Relaxed structures: Pnma Ni2Si(100) on Im-3m W(111)

2 cells of Ni2Si(100) on 3 of W(111), with [011] along [1-21]; the film is strained by +4.6% and −4.2% in the plane and −0.1% along its normal. The learned potential PET-MAD placed the film on the substrate, for up to three pairs of terminations. DFT then relaxed up to 6 Å on each side of the interface, with the rest of the substrate held and the rest of the film rigid, and the same atoms of each slab alone.

The interface (40 Ni, 20 Si and 39 W atoms), relaxed in r2SCAN+rVV10:
99
Lattice="0 7.7376 0 -6.7009 -3.8688 0 0 0 36" pbc="T T F"
W -4.463 -0.004 6.57
W -6.696 3.865 6.57
W -2.229 3.865 6.57
W -6.694 1.286 7.301
W -2.227 1.286 7.301
W -4.461 5.154 7.301
W -6.697 -1.295 8.088
W -4.463 2.573 8.088
W -2.229 6.442 8.088
W -4.463 -0.002 9.058
W -6.697 3.867 9.058
W -2.23 3.867 9.058
W -6.698 1.288 9.974
W -2.231 1.288 9.974
W -4.464 5.157 9.974
W -6.699 -1.29 10.884
W -4.465 2.579 10.884
W -2.232 6.447 10.884
W -4.467 0 11.807
W 0 0 11.807
W -2.234 3.869 11.807
W -4.465 -2.577 12.719
W -2.236 1.292 12.724
W 0 5.162 12.722
W -2.236 -1.286 13.626
W -4.469 2.582 13.631
W -0.002 2.584 13.605
W -4.463 0.009 14.58
W 0 0 14.568
W -2.237 3.876 14.57
W -4.468 -2.568 15.4
W -2.232 1.285 15.413
W -0.009 5.165 15.412
W -6.697 -1.282 16.312
W -2.234 -1.273 16.392
W -4.467 2.586 16.397
W -0.004 0.058 17.297
W -2.2 3.869 17.288
W -4.509 -0.018 17.354
Ni -4.337 5.136 17.842
Ni -2.335 1.254 17.898
Ni -6.669 1.445 17.882
Ni -0.032 2.571 18.704
Ni -2.271 -1.277 18.915
Si -4.39 2.405 18.961
Si -1.164 4.495 19.594
Si -4.55 -1.346 19.747
Si -1.098 0.64 19.744
Ni -5.551 4.258 19.689
Ni -5.551 0.63 19.901
Ni -2.285 2.586 19.95
Ni -3.316 4.712 20.641
Ni -0.282 6.408 20.644
Ni -3.157 0.262 20.82
Ni -6.562 -1.61 21.081
Ni -4.425 2.399 21.37
Ni -1.08 4.3 21.837
Si -2.185 6.245 21.937
Si -5.504 4.261 21.964
Si -5.503 0.453 22.166
Si -2.212 2.343 22.198
Ni -4.402 -1.484 22.433
Ni -1.075 0.427 22.43
Ni -6.52 2.271 23.119
Ni -3.293 4.142 23.123
Ni -3.52 0.803 23.328
Ni -0.134 2.692 23.437
Ni -5.668 -3.219 24.211
Ni -2.317 -1.284 24.211
Si -4.547 2.588 24.347
Si -1.196 4.523 24.347
Si -4.549 -1.281 24.722
Si -1.198 0.653 24.722
Ni -5.668 0.654 24.867
Ni -2.318 2.588 24.867
Ni -3.48 4.597 25.619
Ni -0.129 6.532 25.619
Ni -6.651 -1.51 25.84
Ni -3.301 0.424 25.84
Ni -4.454 2.422 26.696
Si -5.577 4.366 26.733
Ni -1.103 4.357 26.696
Si -2.227 6.3 26.733
Ni -4.466 -1.429 27.145
Ni -1.115 0.506 27.145
Si -5.588 0.518 27.224
Si -2.237 2.453 27.224
Ni -6.671 2.4 28.143
Ni -3.321 4.334 28.143
Ni -3.431 0.651 28.335
Ni -0.081 2.585 28.335
Ni -5.638 4.477 29.033
Ni -2.287 6.411 29.033
Si -4.516 2.535 29.152
Si -1.165 4.47 29.152
Si -4.51 -1.345 29.438
Si -1.16 0.59 29.438
Ni -5.632 0.598 29.538
Ni -2.281 2.533 29.538

The strained slab of Pnma Ni2Si(100) alone (40 Ni and 20 Si atoms), relaxed in r2SCAN+rVV10:
60
Lattice="0 7.7376 0 -6.7009 -3.8688 0 0 0 25.6" pbc="T T F"
Ni -3.362 4.398 7.197
Ni -0.011 6.332 7.197
Ni -3.385 0.57 7.407
Ni -0.034 2.505 7.407
Si -4.487 2.478 7.795
Si -1.136 4.413 7.795
Si -4.492 -1.379 7.997
Si -1.142 0.555 7.997
Ni -5.583 4.378 8.313
Ni -2.233 6.313 8.313
Ni -5.632 0.593 8.544
Ni -2.281 2.527 8.544
Ni -3.504 4.646 9.545
Ni -0.153 6.58 9.545
Ni -6.578 -1.647 9.794
Ni -3.228 0.287 9.794
Ni -4.435 2.391 10.206
Ni -1.084 4.326 10.206
Si -5.534 4.29 10.704
Si -2.183 6.224 10.704
Si -5.535 0.426 10.809
Si -2.185 2.36 10.809
Ni -4.438 -1.479 11.289
Ni -1.088 0.456 11.289
Ni -6.566 2.21 11.906
Ni -3.215 4.144 11.906
Ni -3.556 0.864 12.154
Ni -0.205 2.798 12.154
Ni -5.697 -3.174 12.995
Ni -2.347 -1.239 12.995
Si -4.576 2.633 13.131
Si -1.226 4.568 13.131
Si -4.578 -1.236 13.506
Si -1.228 0.698 13.506
Ni -5.698 0.699 13.651
Ni -2.348 2.633 13.651
Ni -3.51 4.642 14.404
Ni -0.159 6.577 14.404
Ni -6.681 -1.465 14.624
Ni -3.33 0.469 14.624
Ni -4.483 2.467 15.48
Si -5.607 4.41 15.517
Ni -1.133 4.402 15.48
Si -2.256 6.345 15.517
Ni -4.496 -1.384 15.929
Ni -1.145 0.551 15.929
Si -5.617 0.563 16.009
Si -2.267 2.498 16.009
Ni -3.35 4.379 16.927
Ni 0 6.313 16.927
Ni -3.461 0.696 17.119
Ni -0.11 2.63 17.119
Ni -5.668 -3.216 17.817
Ni -2.317 -1.282 17.817
Si -4.545 2.58 17.936
Si -1.195 4.514 17.936
Si -4.54 -1.3 18.222
Si -1.19 0.634 18.222
Ni -5.662 0.643 18.322
Ni -2.311 2.578 18.322

The interface (40 Ni, 20 Si and 39 W atoms), relaxed in r2SCAN+rVV10:
99
Lattice="0 7.7376 0 -6.7009 -3.8688 0 0 0 38.4" pbc="T T F"
W -4.463 -0.004 7.634
W -6.696 3.865 7.634
W -2.229 3.865 7.634
W -6.694 1.286 8.364
W -2.227 1.286 8.364
W -4.461 5.154 8.364
W -6.697 -1.295 9.152
W -4.463 2.573 9.152
W -2.229 6.442 9.152
W -4.463 -0.002 10.121
W -6.697 3.867 10.121
W -2.23 3.867 10.121
W -6.698 1.288 11.037
W -2.231 1.288 11.037
W -4.464 5.157 11.037
W -6.699 -1.29 11.947
W -4.465 2.579 11.947
W -2.232 6.447 11.947
W -4.467 0 12.87
W 0 0 12.87
W -2.234 3.869 12.87
W -2.233 1.29 13.8
W -4.468 5.157 13.795
W -0.001 5.159 13.797
W -6.693 -1.283 14.685
W -2.243 -1.288 14.673
W -4.462 2.572 14.677
W -4.479 -0.001 15.618
W -6.699 3.866 15.582
W -2.228 3.868 15.604
W -6.691 1.299 16.548
W -2.214 1.3 16.544
W -4.449 5.162 16.545
W -6.671 -1.281 17.421
W -2.29 -1.253 17.37
W -4.456 2.522 17.38
W -6.66 3.886 18.159
W -2.174 3.89 18.197
W -4.443 -0.002 18.366
Ni -4.403 4.036 19.36
Ni -1 5.816 19.364
Ni -3.173 1.985 19.743
Si -5.625 -1.942 19.783
Si -2.11 0.071 19.753
Si -5.468 1.944 19.871
Ni -0.016 3.785 19.878
Ni -3.305 -1.793 20.313
Ni -6.614 3.803 20.648
Si -2.212 3.925 20.697
Ni -4.486 0.198 21.15
Ni -1.112 1.957 21.241
Ni -4.296 3.287 21.622
Ni -0.672 5.413 21.669
Ni -5.343 -2.216 22.087
Ni -2.004 -0.274 22.116
Si -6.432 -0.332 22.477
Si -3.109 1.598 22.503
Si -3.097 5.503 22.594
Si -6.453 3.562 22.89
Ni -2.007 3.583 23.034
Ni -5.344 1.613 23.136
Ni -4.134 -0.467 23.637
Ni -0.809 1.545 23.699
Ni -4.405 4.031 23.98
Ni -1.177 5.893 23.998
Ni -6.623 -0.015 24.797
Ni -3.273 1.92 24.797
Si -5.502 -1.945 24.933
Si -2.151 -0.011 24.933
Si -5.504 1.923 25.308
Si -2.154 3.857 25.308
Ni -6.621 3.856 25.442
Ni -3.27 5.791 25.442
Ni -4.434 0.068 26.179
Ni -1.083 2.003 26.179
Ni -4.239 3.598 26.454
Ni -0.888 5.533 26.454
Ni -5.393 -2.124 27.234
Ni -2.042 -0.19 27.234
Si -6.513 -0.195 27.293
Si -3.162 1.739 27.293
Ni -5.404 1.752 27.825
Si -6.514 3.687 27.771
Ni -2.054 3.687 27.825
Si -3.163 5.621 27.771
Ni -4.232 -0.261 28.571
Ni -0.882 1.673 28.571
Ni -4.439 3.959 28.965
Ni -1.088 5.894 28.965
Ni -6.611 -0.012 29.565
Ni -3.26 1.922 29.565
Si -5.506 1.945 30.13
Ni -6.616 3.864 30.121
Si -2.156 3.88 30.13
Ni -3.265 5.798 30.121
Si -5.523 -1.898 30.19
Si -2.172 0.037 30.19
Ni -4.444 0.102 30.867
Ni -1.093 2.036 30.867

The strained slab of Pnma Ni2Si(100) alone (40 Ni and 20 Si atoms), relaxed in r2SCAN+rVV10:
60
Lattice="0 7.7376 0 -6.7009 -3.8688 0 0 0 25.6" pbc="T T F"
Ni -4.441 3.935 6.989
Ni -1.091 5.87 6.989
Si -5.524 1.942 7.616
Si -2.174 3.876 7.616
Si -5.5 -1.966 7.705
Si -2.15 -0.032 7.705
Ni -6.613 -0.042 7.764
Ni -3.263 1.892 7.764
Ni -6.616 3.834 8.275
Ni -3.266 5.769 8.275
Ni -4.444 0.072 8.898
Ni -1.093 2.006 8.898
Ni -4.216 3.543 9.309
Ni -0.865 5.478 9.309
Ni -5.396 -2.151 10.003
Ni -2.045 -0.217 10.003
Si -6.507 -0.225 10.132
Si -3.156 1.71 10.132
Si -6.484 3.602 10.514
Si -3.133 5.537 10.514
Ni -5.376 1.684 10.721
Ni -2.026 3.618 10.721
Ni -4.195 -0.365 11.415
Ni -0.845 1.57 11.415
Ni -4.447 3.943 11.706
Ni -1.096 5.877 11.706
Ni -6.614 -0.049 12.483
Ni -3.264 1.885 12.483
Si -5.493 -1.98 12.619
Si -2.143 -0.046 12.619
Si -5.495 1.888 12.994
Si -2.145 3.822 12.994
Ni -6.612 3.821 13.127
Ni -3.261 5.756 13.127
Ni -4.425 0.034 13.865
Ni -1.074 1.968 13.865
Ni -4.23 3.564 14.14
Ni -0.88 5.498 14.14
Ni -5.384 -2.159 14.92
Ni -2.033 -0.224 14.92
Si -6.504 -0.23 14.979
Si -3.153 1.704 14.979
Ni -5.395 1.717 15.511
Si -6.505 3.652 15.457
Ni -2.045 3.652 15.511
Si -3.154 5.586 15.457
Ni -4.223 -0.296 16.257
Ni -0.873 1.639 16.257
Ni -4.43 3.925 16.651
Ni -1.08 5.859 16.651
Ni -6.602 -0.047 17.25
Ni -3.252 1.887 17.25
Si -5.498 1.911 17.816
Ni -6.607 3.829 17.806
Si -2.147 3.845 17.816
Ni -3.256 5.764 17.806
Si -5.514 -1.932 17.876
Si -2.163 0.002 17.876
Ni -4.435 0.067 18.553
Ni -1.085 2.001 18.553

The interface (40 Ni, 20 Si and 39 W atoms), relaxed in r2SCAN+rVV10:
99
Lattice="0 7.7376 0 -6.7009 -3.8688 0 0 0 38.4" pbc="T T F"
W -4.463 -0.004 7.612
W -6.696 3.865 7.612
W -2.229 3.865 7.612
W -6.694 1.286 8.342
W -2.227 1.286 8.342
W -4.461 5.154 8.342
W -6.697 -1.295 9.13
W -4.463 2.573 9.13
W -2.229 6.442 9.13
W -4.463 -0.002 10.099
W -6.697 3.867 10.099
W -2.23 3.867 10.099
W -6.698 1.288 11.015
W -2.231 1.288 11.015
W -4.464 5.157 11.015
W -6.699 -1.29 11.925
W -4.465 2.579 11.925
W -2.232 6.447 11.925
W -4.467 0 12.848
W 0 0 12.848
W -2.234 3.869 12.848
W -2.236 1.294 13.773
W -4.466 5.157 13.774
W -0.003 5.158 13.777
W -4.47 2.588 14.661
W -0.004 2.581 14.658
W -2.235 6.445 14.658
W -4.473 -0.003 15.549
W -0.003 0.003 15.567
W -2.234 3.872 15.601
W -4.476 -2.576 16.524
W -6.697 1.298 16.524
W -2.236 1.293 16.501
W -2.243 -1.278 17.37
W -4.47 2.577 17.377
W -0.003 2.583 17.387
W -4.439 0.003 18.135
W -0.018 0.041 18.143
W -2.213 3.883 18.289
Si -6.604 0.079 19.638
Ni -4.515 3.954 19.649
Si -3.342 1.939 19.661
Ni -1.032 5.902 19.682
Si -3.312 -1.833 19.756
Ni -1.058 1.984 19.939
Ni -4.424 0.049 20.505
Si -6.667 -3.779 20.557
Ni -2.257 4.022 20.938
Ni -5.583 2.052 21.033
Ni -5.344 -2.074 21.285
Ni -2.109 -0.186 21.262
Ni -6.567 -0.045 22.012
Ni -3.244 1.861 22.011
Si -4.334 3.796 22.129
Si -1.012 5.737 22.137
Si -0.974 1.848 22.304
Si -4.333 -0.082 22.745
Ni -3.216 5.715 22.729
Ni -6.562 3.784 22.805
Ni -2.012 3.643 23.43
Ni -5.398 1.777 23.505
Ni -5.711 -1.699 23.727
Ni -2.239 0.302 23.729
Ni -4.44 4.015 24.457
Ni -1.12 5.93 24.461
Si -3.338 2.089 24.649
Si -0.001 4.015 24.65
Si -6.689 -3.725 25.039
Si -3.338 -1.79 25.039
Ni -4.455 0.143 25.172
Ni -1.104 2.077 25.172
Ni -5.638 2.145 25.95
Ni -2.287 4.079 25.95
Ni -5.391 -2.111 26.177
Ni -2.04 -0.177 26.177
Ni -6.578 -0.074 26.923
Ni -3.228 1.861 26.923
Si -4.346 3.793 27.153
Si -0.995 5.728 27.153
Si -4.33 -0.096 27.446
Si -0.98 1.839 27.446
Ni -6.566 3.774 27.753
Ni -3.216 5.709 27.753
Ni -5.38 1.726 28.353
Ni -2.029 3.66 28.353
Ni -5.597 -1.771 28.553
Ni -2.246 0.163 28.553
Ni -4.397 3.888 29.464
Ni -1.047 5.822 29.464
Ni -4.377 -0.016 29.803
Ni -1.027 1.919 29.803
Si -6.626 0.012 30.051
Si -3.275 1.946 30.051
Si -6.618 3.866 30.143
Si -3.267 5.801 30.143
Ni -5.529 1.979 30.707
Ni -2.178 3.913 30.707
Ni -5.469 -1.993 30.869
Ni -2.119 -0.058 30.869

The strained slab of Pnma Ni2Si(100) alone (40 Ni and 20 Si atoms), relaxed in r2SCAN+rVV10:
60
Lattice="0 7.7376 0 -6.7009 -3.8688 0 0 0 25.6" pbc="T T F"
Ni -4.431 3.955 7.308
Ni -1.08 5.889 7.308
Si -6.649 0.073 7.373
Si -3.299 2.008 7.373
Si -6.676 -3.762 7.674
Si -3.325 -1.827 7.675
Ni -4.434 0.109 7.677
Ni -1.084 2.043 7.677
Ni -5.58 2.074 8.418
Ni -2.23 4.008 8.418
Ni -5.483 -1.951 8.612
Ni -2.133 -0.017 8.613
Ni -6.644 0.027 9.644
Ni -3.293 1.961 9.644
Si -4.404 3.901 9.619
Si -1.054 5.836 9.62
Si -4.386 -0.008 9.993
Si -1.035 1.927 9.993
Ni -6.613 3.858 10.123
Ni -3.263 5.792 10.123
Ni -5.453 1.833 10.945
Ni -2.102 3.767 10.945
Ni -5.658 -1.667 11.16
Ni -2.307 0.268 11.16
Ni -4.486 4.026 11.934
Ni -1.135 5.96 11.934
Si -3.371 2.098 12.112
Si -0.021 4.032 12.112
Si -3.367 -1.774 12.483
Si -0.016 0.161 12.483
Ni -4.483 0.16 12.616
Ni -1.133 2.094 12.616
Ni -5.666 2.162 13.395
Ni -2.316 4.096 13.395
Ni -5.419 -2.094 13.622
Ni -2.069 -0.16 13.622
Ni -6.606 -0.057 14.368
Ni -3.256 1.877 14.368
Si -4.374 3.81 14.597
Si -1.024 5.744 14.597
Si -4.359 -0.079 14.89
Si -1.008 1.855 14.89
Ni -6.595 3.791 15.197
Ni -3.244 5.725 15.197
Ni -5.408 1.743 15.798
Ni -2.058 3.677 15.798
Ni -5.625 -1.755 15.997
Ni -2.275 0.18 15.997
Ni -4.426 3.905 16.908
Ni -1.075 5.839 16.908
Ni -4.406 0.001 17.247
Ni -1.055 1.936 17.247
Si -6.654 0.028 17.496
Si -3.304 1.963 17.496
Si -6.646 3.883 17.588
Si -3.296 5.817 17.588
Ni -5.557 1.996 18.151
Ni -2.207 3.93 18.151
Ni -5.497 -1.976 18.313
Ni -2.147 -0.042 18.313
